Relaxed structures from a DFT study of interstitial H near the interface of pseudomorphic Si0.5Ge0.5 on Si(001)

They can include metastable forms and reference structures, such as a clean host or a free molecule. Learned potentials proposed many of the starting structures, and made any amorphous part.

A periodic cell (Ge60HSi180, charge +1), relaxed in r2SCAN:
241
Lattice="12.174 0 0 0 12.174 0 0 0 33.1968" pbc="T T T"
Ge 7.913 0.596 0.697
Si 11.594 1.819 0.682
Si 3.049 3.023 0.737
Si 6.679 4.266 0.678
Ge 10.35 5.471 0.674
Ge 1.838 6.671 0.723
Si 5.47 7.965 0.695
Ge 9.121 9.162 0.708
Ge 0.632 10.312 0.706
Si 4.272 11.572 0.732
Ge 0.03 0.022 2.114
Si 3.658 1.209 2.114
Ge 7.256 2.454 2.11
Ge 11.001 3.629 2.103
Si 2.419 4.818 2.115
Ge 6.08 6.11 2.056
Ge 9.79 7.318 2.132
Si 1.232 8.499 2.127
Si 4.897 9.764 2.099
Si 8.485 10.963 2.128
Si 1.867 0.618 3.513
Si 5.45 1.796 3.515
Ge 9.132 3.044 3.519
Si 0.63 4.261 3.52
Ge 4.234 5.479 3.499
Ge 7.904 6.732 3.525
Si 11.639 7.883 3.518
Ge 3.06 9.153 3.507
Si 6.686 10.366 3.509
Ge 10.322 11.56 3.506
Si 6.087 0.004 4.894
Ge 1.228 2.431 4.938
Ge 4.868 3.623 4.937
Si 0.027 6.069 4.885
Si 3.65 7.31 4.894
Si 7.29 8.566 4.891
Ge 10.996 9.706 4.9
Si 2.471 11.008 4.899
Ge 9.729 1.215 4.985
Ge 8.501 4.876 4.957
Si 7.855 0.621 6.32
Si 6.691 4.224 6.344
Ge 10.396 5.483 6.338
Ge 1.848 6.667 6.303
Ge 5.475 7.911 6.278
Ge 9.125 9.097 6.312
Ge 0.648 10.425 6.322
Si 4.272 11.606 6.266
Si 11.58 1.82 6.365
Si 3.042 3.062 6.355
Ge 3.664 1.223 7.732
Si 7.267 2.419 7.706
Si 10.994 3.632 7.713
Si 2.47 4.857 7.734
Ge 6.084 6.059 7.734
Si 9.722 7.286 7.743
Ge 1.209 8.533 7.721
Ge 4.862 9.79 7.681
Ge 8.554 10.993 7.713
Si 0.012 0.044 7.772
Si 1.827 0.627 9.142
Si 5.489 1.87 9.133
Ge 9.134 3.02 9.064
Ge 0.633 4.249 9.138
Si 4.252 5.451 9.135
Si 7.918 6.707 9.101
Ge 6.704 10.375 9.136
Si 10.386 11.554 9.126
Ge 11.53 7.915 9.159
Ge 3.043 9.174 9.151
Ge 9.739 1.186 10.535
Si 1.272 2.426 10.546
Si 4.843 3.647 10.521
Ge 8.502 4.879 10.484
Si 0.039 6.089 10.534
Ge 3.682 7.291 10.541
Ge 7.318 8.505 10.548
Si 10.92 9.759 10.538
Si 2.412 11.01 10.52
Ge 6.116 0.069 10.561
Ge 11.617 1.806 11.941
Si 3.055 3.05 11.934
Ge 6.674 4.226 11.942
Ge 10.354 5.523 11.897
Si 1.835 6.686 11.911
Si 9.127 9.193 11.939
Ge 0.592 10.378 11.914
Ge 4.224 11.61 11.935
Si 7.942 0.623 11.995
Si 5.499 7.891 11.952
Si 3.672 1.271 13.339
Ge 10.905 3.658 13.338
Si 2.486 4.902 13.286
Ge 9.687 7.352 13.346
Ge 1.225 8.502 13.321
Ge 4.897 9.733 13.324
Si 8.56 10.984 13.343
Si 7.341 2.427 13.363
Ge 6.066 6.082 13.395
Si 12.147 12.156 13.37
Si 0.547 4.563 14.529
Ge 1.864 0.535 14.696
Si 10.354 11.561 14.747
Ge 5.501 1.823 14.769
Si 9.099 3.073 14.776
Si 4.226 5.452 14.787
Si 7.91 6.671 14.777
Ge 11.534 7.989 14.775
Ge 3.082 9.055 14.772
Ge 6.741 10.376 14.759
H 1.024 3.409 15.463
Ge 9.72 1.217 16.142
Si 4.88 3.661 16.158
Si 8.514 4.872 16.157
Ge 12.168 6.137 16.204
Si 3.672 7.244 16.19
Ge 7.323 8.496 16.183
Si 10.942 9.802 16.186
Ge 2.467 10.902 16.207
Si 6.096 12.17 16.188
Ge 1.341 2.112 16.439
Si 6.697 4.267 17.534
Si 7.896 0.597 17.564
Si 11.499 1.786 17.636
Si 3.16 3.045 17.637
Si 10.318 5.453 17.553
Si 1.867 6.692 17.576
Si 5.47 7.887 17.564
Si 9.159 9.137 17.567
Si 0.588 10.339 17.57
Si 4.308 11.556 17.576
Si 7.307 2.438 18.908
Si 10.954 3.66 18.942
Si 2.446 4.867 18.947
Si 6.097 6.076 18.923
Si 9.754 7.297 18.916
Si 1.221 8.513 18.927
Si 4.881 9.718 18.927
Si 8.524 10.95 18.927
Si 3.702 1.184 18.968
Si 12.172 12.139 18.966
Si 1.839 0.601 20.297
Si 5.516 1.82 20.314
Si 9.125 3.037 20.288
Si 0.616 4.251 20.296
Si 4.279 5.473 20.297
Si 7.925 6.69 20.279
Si 11.575 7.894 20.287
Si 3.048 9.129 20.285
Si 6.705 10.33 20.29
Si 10.337 11.546 20.31
Si 8.528 4.867 21.647
Si 3.66 7.302 21.648
Si 7.316 8.509 21.65
Si 9.74 1.212 21.653
Si 1.225 2.426 21.654
Si 4.881 3.647 21.659
Si 0.01 6.078 21.655
Si 10.961 9.717 21.654
Si 2.443 10.947 21.655
Si 6.107 12.156 21.657
Si 7.925 0.597 23.019
Si 11.569 1.819 23.01
Si 3.051 3.038 23.011
Si 6.707 4.258 23.014
Si 10.355 5.468 23.01
Si 1.837 6.69 23.01
Si 5.487 7.906 23.008
Si 9.137 9.115 23.016
Si 0.613 10.339 23.009
Si 4.271 11.559 23.01
Si 3.66 1.211 24.368
Si 7.313 2.428 24.371
Si 10.964 3.645 24.371
Si 2.443 4.864 24.37
Si 6.094 6.082 24.372
Si 9.747 7.292 24.374
Si 1.224 8.515 24.369
Si 4.879 9.732 24.367
Si 8.533 10.944 24.375
Si 0.004 12.166 24.369
Si 1.832 0.606 25.725
Si 5.485 1.821 25.727
Si 9.139 3.035 25.731
Si 0.615 4.259 25.729
Si 4.268 5.471 25.729
Si 7.921 6.687 25.733
Si 11.572 7.907 25.732
Si 3.051 9.126 25.724
Si 6.703 10.339 25.729
Si 10.355 11.558 25.733
Si 9.747 1.211 27.093
Si 1.225 2.433 27.086
Si 4.878 3.645 27.088
Si 8.528 4.859 27.092
Si 0.006 6.084 27.092
Si 3.656 7.299 27.084
Si 7.311 8.514 27.089
Si 10.963 9.733 27.093
Si 2.442 10.954 27.081
Si 6.093 12.168 27.084
Si 7.915 0.603 28.446
Si 11.576 1.823 28.447
Si 3.051 3.042 28.446
Si 10.354 5.472 28.45
Si 1.833 6.696 28.449
Si 5.481 7.902 28.441
Si 0.62 10.348 28.443
Si 4.266 11.562 28.442
Si 6.702 4.25 28.451
Si 9.133 9.127 28.45
Si 0.018 0 29.806
Si 3.657 1.214 29.803
Si 7.305 2.423 29.813
Si 10.967 3.647 29.809
Si 2.446 4.87 29.806
Si 6.086 6.078 29.804
Si 9.737 7.298 29.807
Si 1.226 8.527 29.805
Si 4.874 9.731 29.793
Si 8.525 10.957 29.809
Si 1.843 0.603 31.176
Si 5.471 1.824 31.172
Si 9.137 3.034 31.163
Si 0.626 4.252 31.163
Si 4.266 5.477 31.176
Si 7.905 6.693 31.164
Si 11.568 7.916 31.153
Si 3.056 9.131 31.163
Si 6.69 10.346 31.157
Si 10.362 11.57 31.155
Si 9.772 1.219 32.524
Si 1.242 2.433 32.537
Si 4.853 3.645 32.543
Si 8.493 4.853 32.509
Si 0.013 6.089 32.493
Si 3.674 7.316 32.527
Si 7.285 8.521 32.517
Si 10.961 9.744 32.503
Si 2.478 10.956 32.533
Si 6.062 12.162 32.519

A periodic cell (Ge60HSi180, charge +1), relaxed in r2SCAN:
241
Lattice="12.174 0 0 0 12.174 0 0 0 33.1968" pbc="T T T"
Ge 7.909 0.596 0.7
Si 11.59 1.819 0.684
Si 3.045 3.024 0.739
Si 6.674 4.266 0.681
Ge 10.345 5.472 0.676
Ge 1.833 6.672 0.724
Si 5.465 7.965 0.697
Ge 9.117 9.163 0.71
Ge 0.627 10.312 0.709
Si 4.268 11.573 0.734
Ge 0.027 0.023 2.116
Si 3.655 1.21 2.117
Ge 7.252 2.454 2.114
Ge 10.998 3.631 2.105
Si 2.416 4.819 2.117
Ge 6.076 6.11 2.059
Ge 9.787 7.318 2.134
Si 1.23 8.499 2.129
Si 4.895 9.764 2.101
Si 8.482 10.963 2.131
Si 1.865 0.616 3.515
Si 5.447 1.794 3.519
Ge 9.129 3.045 3.521
Si 0.628 4.261 3.522
Ge 4.232 5.478 3.502
Ge 7.901 6.731 3.527
Si 11.637 7.882 3.519
Ge 3.06 9.15 3.509
Si 6.684 10.365 3.512
Ge 10.321 11.559 3.508
Si 6.085 0.001 4.899
Ge 1.228 2.431 4.939
Ge 4.866 3.622 4.941
Si 0.027 6.068 4.886
Si 3.65 7.308 4.899
Si 7.29 8.565 4.894
Ge 10.996 9.705 4.902
Si 2.471 11.005 4.901
Ge 9.729 1.216 4.986
Ge 8.5 4.875 4.961
Si 7.856 0.621 6.319
Si 6.69 4.223 6.347
Ge 10.397 5.482 6.34
Ge 1.848 6.664 6.307
Ge 5.478 7.907 6.283
Ge 9.126 9.094 6.315
Ge 0.651 10.42 6.324
Si 4.27 11.599 6.272
Si 11.581 1.818 6.366
Si 3.041 3.059 6.358
Ge 3.664 1.219 7.734
Si 7.27 2.418 7.708
Si 10.998 3.631 7.713
Si 2.469 4.854 7.738
Ge 6.089 6.057 7.742
Si 9.727 7.285 7.746
Ge 1.209 8.527 7.727
Ge 4.857 9.78 7.69
Ge 8.558 10.994 7.71
Si 0.018 0.04 7.769
Si 1.828 0.623 9.146
Si 5.491 1.867 9.132
Ge 9.138 3.019 9.063
Ge 0.635 4.244 9.143
Si 4.252 5.45 9.137
Si 7.929 6.7 9.107
Ge 6.707 10.376 9.13
Si 10.395 11.548 9.12
Ge 11.533 7.908 9.168
Ge 3.04 9.157 9.166
Ge 9.759 1.183 10.522
Si 4.845 3.646 10.516
Ge 8.53 4.877 10.495
Si 0.042 6.081 10.545
Ge 7.327 8.509 10.54
Si 10.924 9.758 10.54
Si 2.41 11.002 10.522
Ge 6.116 0.065 10.559
Si 1.272 2.42 10.552
Ge 3.667 7.268 10.565
Si 3.062 3.053 11.933
Ge 6.682 4.226 11.924
Ge 10.38 5.496 11.928
Si 1.826 6.645 11.949
Si 5.502 7.906 11.935
Si 9.132 9.189 11.941
Ge 0.595 10.37 11.921
Ge 4.223 11.605 11.936
Si 7.963 0.609 11.969
Ge 11.616 1.807 11.951
Si 3.649 1.267 13.329
Si 7.386 2.424 13.319
Si 2.437 4.846 13.336
Ge 9.706 7.348 13.343
Ge 1.223 8.489 13.323
Ge 4.893 9.732 13.327
Si 8.568 10.983 13.342
Ge 10.975 3.657 13.386
Ge 6.097 6.103 13.364
Si 12.165 12.156 13.371
Ge 1.841 0.603 14.729
Ge 5.539 1.788 14.694
Si 0.642 4.292 14.746
Si 4.219 5.522 14.724
Si 10.363 11.558 14.744
Si 9.121 3.065 14.759
Si 7.925 6.682 14.773
Ge 11.548 7.957 14.786
Ge 3.066 9.079 14.775
Ge 6.738 10.385 14.755
Si 5.177 3.779 15.924
Ge 9.706 1.21 16.143
Si 8.564 4.884 16.139
Si 6.085 0.004 16.192
Ge 1.146 2.441 16.153
Ge 0.017 6.082 16.178
Si 3.665 7.265 16.196
Ge 7.324 8.504 16.179
Si 10.944 9.787 16.178
Ge 2.435 10.941 16.193
H 4.023 3.244 16.875
Si 7.886 0.595 17.56
Si 11.512 1.817 17.581
Si 6.769 4.299 17.55
Si 10.344 5.469 17.557
Si 1.845 6.707 17.567
Si 5.466 7.906 17.557
Si 9.157 9.144 17.563
Si 0.576 10.351 17.566
Si 4.277 11.564 17.56
Si 2.769 2.952 17.797
Si 7.294 2.431 18.905
Si 10.93 3.652 18.931
Si 6.086 6.096 18.921
Si 9.746 7.305 18.913
Si 1.21 8.528 18.923
Si 4.868 9.734 18.922
Si 8.512 10.953 18.925
Si 12.155 12.171 18.931
Si 3.647 1.152 18.994
Si 2.408 4.921 18.991
Si 1.791 0.583 20.323
Si 5.481 1.839 20.298
Si 9.108 3.043 20.291
Si 0.57 4.26 20.314
Si 4.278 5.474 20.306
Si 7.917 6.7 20.28
Si 11.563 7.905 20.286
Si 3.036 9.135 20.282
Si 6.692 10.339 20.286
Si 10.331 11.565 20.292
Si 8.511 4.874 21.648
Si 3.65 7.31 21.646
Si 7.301 8.518 21.649
Si 10.948 9.734 21.645
Si 6.085 12.17 21.644
Si 9.725 1.217 21.651
Si 1.205 2.432 21.661
Si 4.867 3.651 21.668
Si 12.159 6.093 21.667
Si 2.423 10.937 21.67
Si 7.905 0.605 23.013
Si 11.55 1.825 23.015
Si 3.034 3.042 23.016
Si 6.695 4.264 23.018
Si 10.333 5.477 23.018
Si 1.825 6.694 23.01
Si 5.476 7.913 23.009
Si 9.126 9.126 23.01
Si 0.592 10.338 23.018
Si 4.257 11.567 23.008
Si 3.647 1.216 24.371
Si 7.301 2.433 24.372
Si 10.948 3.652 24.375
Si 2.43 4.87 24.373
Si 6.081 6.089 24.375
Si 9.731 7.304 24.376
Si 1.21 8.516 24.375
Si 4.867 9.74 24.367
Si 8.517 10.952 24.37
Si 12.164 12.171 24.372
Si 1.819 0.61 25.727
Si 5.474 1.825 25.728
Si 9.126 3.039 25.735
Si 0.602 4.264 25.731
Si 4.256 5.476 25.731
Si 7.907 6.694 25.735
Si 11.558 7.909 25.735
Si 3.039 9.131 25.725
Si 6.691 10.344 25.729
Si 10.34 11.563 25.733
Si 9.736 1.215 27.095
Si 1.215 2.438 27.088
Si 4.868 3.65 27.09
Si 8.517 4.865 27.094
Si 12.169 6.087 27.096
Si 3.646 7.304 27.085
Si 7.299 8.52 27.091
Si 10.951 9.738 27.093
Si 2.432 10.958 27.083
Si 6.083 12.172 27.086
Si 7.905 0.606 28.449
Si 11.567 1.826 28.449
Si 3.042 3.045 28.447
Si 5.471 7.906 28.444
Si 0.609 10.352 28.444
Si 4.256 11.565 28.443
Si 6.692 4.254 28.453
Si 10.343 5.475 28.453
Si 1.823 6.7 28.451
Si 9.123 9.131 28.452
Si 0.011 0.003 29.808
Si 3.649 1.217 29.805
Si 7.297 2.427 29.815
Si 10.959 3.649 29.812
Si 2.439 4.874 29.807
Si 6.078 6.081 29.807
Si 9.729 7.301 29.809
Si 1.217 8.531 29.806
Si 4.866 9.734 29.795
Si 8.517 10.96 29.811
Si 1.836 0.605 31.177
Si 5.465 1.826 31.174
Si 9.13 3.035 31.166
Si 0.619 4.254 31.165
Si 4.259 5.479 31.178
Si 7.898 6.694 31.167
Si 11.56 7.918 31.154
Si 3.048 9.133 31.165
Si 6.683 10.348 31.16
Si 10.355 11.572 31.157
Si 9.767 1.22 32.526
Si 1.237 2.435 32.539
Si 4.847 3.647 32.545
Si 8.487 4.854 32.512
Si 0.007 6.091 32.494
Si 3.669 7.318 32.529
Si 7.279 8.523 32.52
Si 10.956 9.746 32.505
Si 2.473 10.958 32.536
Si 6.057 12.164 32.522

A periodic cell (Ge60HSi180, net moment 1 μB), relaxed in r2SCAN:
241
Lattice="12.174 0 0 0 12.174 0 0 0 33.1968" pbc="T T T"
Ge 7.907 0.6 0.7
Si 11.588 1.823 0.685
Si 3.043 3.028 0.74
Si 6.673 4.27 0.682
Ge 10.344 5.477 0.677
Ge 1.832 6.676 0.727
Si 5.464 7.969 0.699
Ge 9.116 9.166 0.712
Ge 0.626 10.316 0.71
Si 4.265 11.577 0.734
Ge 0.022 0.027 2.117
Si 3.65 1.214 2.118
Ge 7.249 2.458 2.115
Ge 10.996 3.635 2.105
Si 2.413 4.823 2.119
Ge 6.072 6.114 2.061
Ge 9.783 7.322 2.136
Si 1.225 8.503 2.131
Si 4.888 9.769 2.102
Si 8.478 10.967 2.131
Si 1.859 0.624 3.517
Si 5.441 1.803 3.52
Ge 9.124 3.054 3.521
Si 0.623 4.267 3.524
Ge 4.226 5.486 3.505
Ge 7.895 6.739 3.53
Si 11.631 7.889 3.522
Ge 3.053 9.159 3.513
Si 6.675 10.374 3.511
Ge 10.314 11.566 3.509
Si 6.076 0.01 4.899
Ge 1.219 2.437 4.943
Ge 4.858 3.63 4.944
Si 0.019 6.075 4.889
Si 3.642 7.316 4.903
Si 7.276 8.576 4.891
Ge 10.987 9.712 4.904
Si 2.461 11.015 4.904
Ge 9.722 1.225 4.985
Ge 8.492 4.883 4.963
Si 7.847 0.637 6.318
Ge 10.387 5.49 6.343
Ge 1.837 6.674 6.31
Ge 5.468 7.919 6.287
Ge 9.108 9.109 6.311
Ge 0.637 10.434 6.329
Si 4.26 11.612 6.273
Si 11.57 1.828 6.37
Si 3.031 3.068 6.362
Si 6.681 4.234 6.35
Ge 3.652 1.229 7.74
Si 7.258 2.43 7.711
Si 10.983 3.638 7.719
Si 2.455 4.863 7.741
Ge 6.077 6.067 7.745
Si 9.702 7.297 7.737
Ge 1.196 8.54 7.728
Ge 4.847 9.795 7.691
Ge 8.549 11.012 7.707
Si 0.003 0.052 7.78
Si 5.479 1.88 9.137
Ge 9.122 3.03 9.072
Ge 0.619 4.253 9.147
Si 4.239 5.462 9.138
Si 7.915 6.709 9.113
Ge 6.699 10.401 9.126
Si 10.374 11.566 9.134
Si 1.815 0.635 9.153
Ge 11.502 7.93 9.15
Ge 3.029 9.174 9.165
Ge 9.732 1.199 10.544
Si 4.828 3.658 10.522
Ge 8.508 4.884 10.508
Si 12.173 6.105 10.518
Ge 7.32 8.535 10.527
Si 10.909 9.77 10.542
Si 2.401 11.015 10.531
Ge 6.106 0.081 10.568
Si 1.259 2.431 10.562
Ge 3.654 7.285 10.561
Si 3.051 3.065 11.943
Ge 6.66 4.225 11.942
Ge 10.364 5.503 11.934
Si 1.777 6.682 11.906
Si 5.497 7.935 11.92
Si 9.121 9.195 11.946
Ge 0.578 10.385 11.924
Ge 4.213 11.628 11.945
Si 7.933 0.631 12.003
Ge 11.6 1.819 11.961
Si 2.359 4.888 13.276
Ge 6.095 6.138 13.336
Ge 1.207 8.504 13.324
Ge 4.888 9.748 13.327
Si 3.638 1.281 13.351
Si 7.338 2.437 13.374
Ge 10.959 3.666 13.4
Ge 9.685 7.349 13.354
Si 8.56 10.988 13.35
Si 12.154 12.168 13.379
Si 4.098 5.773 14.526
Ge 1.821 0.633 14.736
Ge 5.51 1.758 14.759
Si 9.11 3.057 14.775
Si 0.635 4.291 14.755
Si 7.909 6.657 14.788
Ge 11.536 7.956 14.791
Ge 3.05 9.122 14.773
Ge 6.746 10.354 14.762
Si 10.358 11.559 14.752
H 4.519 4.515 15.436
Ge 9.735 1.213 16.161
Ge 1.225 2.479 16.181
Si 8.525 4.854 16.158
Ge 0.005 6.08 16.185
Si 3.634 7.315 16.198
Ge 7.327 8.479 16.19
Si 10.946 9.788 16.183
Ge 2.436 10.976 16.2
Si 6.102 12.136 16.201
Si 4.996 3.334 16.446
Si 7.902 0.59 17.569
Si 11.567 1.828 17.575
Si 3.046 2.996 17.64
Si 6.77 4.246 17.609
Si 10.327 5.451 17.558
Si 1.846 6.685 17.577
Si 5.467 7.879 17.561
Si 9.162 9.132 17.57
Si 0.584 10.35 17.569
Si 4.292 11.556 17.578
Si 0 -0.001 18.933
Si 10.954 3.642 18.935
Si 2.456 4.865 18.943
Si 6.092 6.074 18.933
Si 9.753 7.292 18.917
Si 1.219 8.517 18.921
Si 4.872 9.713 18.922
Si 8.526 10.945 18.93
Si 3.659 1.173 18.969
Si 7.338 2.41 18.955
Si 1.823 0.577 20.314
Si 5.493 1.816 20.3
Si 9.154 3.019 20.32
Si 0.616 4.248 20.287
Si 4.277 5.463 20.304
Si 7.926 6.689 20.284
Si 11.575 7.892 20.286
Si 3.044 9.12 20.286
Si 6.7 10.327 20.286
Si 10.351 11.557 20.293
Si 8.531 4.861 21.65
Si 3.659 7.296 21.65
Si 10.963 9.723 21.643
Si 9.757 1.196 21.672
Si 1.224 2.421 21.652
Si 4.882 3.637 21.663
Si 0.011 6.072 21.652
Si 7.313 8.508 21.651
Si 2.435 10.931 21.667
Si 6.096 12.156 21.651
Si 7.92 0.591 23.016
Si 11.58 1.812 23.022
Si 3.049 3.032 23.012
Si 6.708 4.253 23.014
Si 10.356 5.467 23.01
Si 1.835 6.683 23.011
Si 5.485 7.903 23.009
Si 9.139 9.118 23.009
Si 0.608 10.326 23.017
Si 4.268 11.553 23.011
Si 3.658 1.206 24.369
Si 7.314 2.423 24.37
Si 10.963 3.642 24.373
Si 2.441 4.858 24.371
Si 6.094 6.078 24.372
Si 9.747 7.293 24.372
Si 1.219 8.505 24.376
Si 4.877 9.728 24.369
Si 8.53 10.942 24.374
Si 0.01 12.159 24.377
Si 1.835 0.6 25.732
Si 5.484 1.818 25.727
Si 9.137 3.033 25.733
Si 0.613 4.256 25.732
Si 4.267 5.468 25.73
Si 7.92 6.686 25.731
Si 11.568 7.903 25.737
Si 3.049 9.121 25.727
Si 6.701 10.336 25.73
Si 10.353 11.556 25.734
Si 9.745 1.209 27.094
Si 1.224 2.43 27.088
Si 4.877 3.642 27.089
Si 8.526 4.858 27.092
Si 0.003 6.08 27.096
Si 3.654 7.295 27.085
Si 7.309 8.511 27.091
Si 10.96 9.732 27.095
Si 2.443 10.949 27.086
Si 6.092 12.165 27.086
Si 7.913 0.603 28.448
Si 11.574 1.823 28.449
Si 3.05 3.041 28.448
Si 5.479 7.901 28.443
Si 0.617 10.348 28.445
Si 4.265 11.56 28.445
Si 6.7 4.251 28.452
Si 10.35 5.471 28.453
Si 1.83 6.695 28.451
Si 9.13 9.127 28.453
Si 0.015 0 29.808
Si 3.654 1.214 29.805
Si 7.302 2.424 29.814
Si 10.963 3.646 29.812
Si 2.443 4.87 29.808
Si 6.083 6.077 29.807
Si 9.734 7.298 29.809
Si 1.222 8.527 29.807
Si 4.872 9.73 29.796
Si 8.522 10.957 29.811
Si 1.839 0.606 31.178
Si 5.468 1.827 31.174
Si 9.133 3.035 31.166
Si 0.622 4.254 31.166
Si 4.262 5.479 31.179
Si 7.901 6.694 31.168
Si 11.563 7.918 31.155
Si 3.052 9.133 31.166
Si 6.687 10.347 31.161
Si 10.358 11.572 31.158
Si 9.767 1.221 32.527
Si 1.238 2.435 32.54
Si 4.848 3.648 32.545
Si 8.488 4.855 32.513
Si 0.008 6.092 32.495
Si 3.669 7.318 32.53
Si 7.28 8.523 32.521
Si 10.957 9.746 32.506
Si 2.473 10.958 32.536
Si 6.057 12.164 32.522
